Relaxed crystal structures

GdMg2Ag (Fm-3m), relaxed in r2SCAN:
{"group": "Fm-3m", "cell": {"a": 7.061}, "sites": [["Gd", "4a", 0, 0, 0], ["Mg", "8c", 0.25, 0.25, 0.25], ["Ag", "4b", 0.5, 0.5, 0.5]]}

GdMg3 (Fm-3m), relaxed in r2SCAN:
{"group": "Fm-3m", "cell": {"a": 7.337}, "sites": [["Gd", "4a", 0, 0, 0], ["Mg", "8c", 0.25, 0.25, 0.25], ["Mg", "4b", 0.5, 0.5, 0.5]]}

GdMgAg2 (Fm-3m), relaxed in r2SCAN:
{"group": "Fm-3m", "cell": {"a": 7.016}, "sites": [["Gd", "4a", 0, 0, 0], ["Ag", "8c", 0.25, 0.25, 0.25], ["Mg", "4b", 0.5, 0.5, 0.5]]}

YMgAg2 (Fm-3m), no spin, relaxed in r2SCAN:
{"group": "Fm-3m", "cell": {"a": 6.964}, "sites": [["Y", "4a", 0, 0, 0], ["Ag", "8c", 0.25, 0.25, 0.25], ["Mg", "4b", 0.5, 0.5, 0.5]]}

GdMgAu2 (Fm-3m), relaxed in r2SCAN:
{"group": "Fm-3m", "cell": {"a": 6.949}, "sites": [["Gd", "4a", 0, 0, 0], ["Au", "8c", 0.25, 0.25, 0.25], ["Mg", "4b", 0.5, 0.5, 0.5]]}

Gd3Mg (I4/mmm), relaxed in r2SCAN:
{"group": "I4/mmm", "cell": {"a": 4.931, "c": 10.357}, "sites": [["Gd", "2a", 0, 0, 0], ["Gd", "4d", 0, 0.5, 0.25], ["Mg", "2b", 0, 0, 0.5]]}

GdMg7 (Fm-3m), relaxed in r2SCAN:
{"group": "Fm-3m", "cell": {"a": 9.223}, "sites": [["Gd", "4a", 0, 0, 0], ["Mg", "4b", 0.5, 0.5, 0.5], ["Mg", "24d", 0, 0.25, 0.25]]}

CaGdMg6 (Fm-3m), relaxed in r2SCAN:
{"group": "Fm-3m", "cell": {"a": 9.438}, "sites": [["Gd", "4a", 0, 0, 0], ["Ca", "4b", 0.5, 0.5, 0.5], ["Mg", "24d", 0, 0.25, 0.25]]}

GdScMg6 (Fm-3m), relaxed in r2SCAN:
{"group": "Fm-3m", "cell": {"a": 9.191}, "sites": [["Gd", "4a", 0, 0, 0], ["Sc", "4b", 0.5, 0.5, 0.5], ["Mg", "24d", 0, 0.25, 0.25]]}

Gd3Mg4Ag8 (Fm-3m), relaxed in r2SCAN:
{"group": "Fm-3m", "cell": {"a": 13.581}, "sites": [["Gd", "24e", 0.2286, 0, 0], ["Mg", "4a", 0, 0, 0], ["Mg", "4b", 0.5, 0.5, 0.5], ["Mg", "24d", 0, 0.25, 0.25], ["Ag", "32f", 0.3775, 0.3775, 0.3775], ["Ag", "32f", 0.1666, 0.1666, 0.1666]]}

GdMgCu2 (Fm-3m), relaxed in r2SCAN:
{"group": "Fm-3m", "cell": {"a": 6.656}, "sites": [["Gd", "4a", 0, 0, 0], ["Cu", "8c", 0.25, 0.25, 0.25], ["Mg", "4b", 0.5, 0.5, 0.5]]}
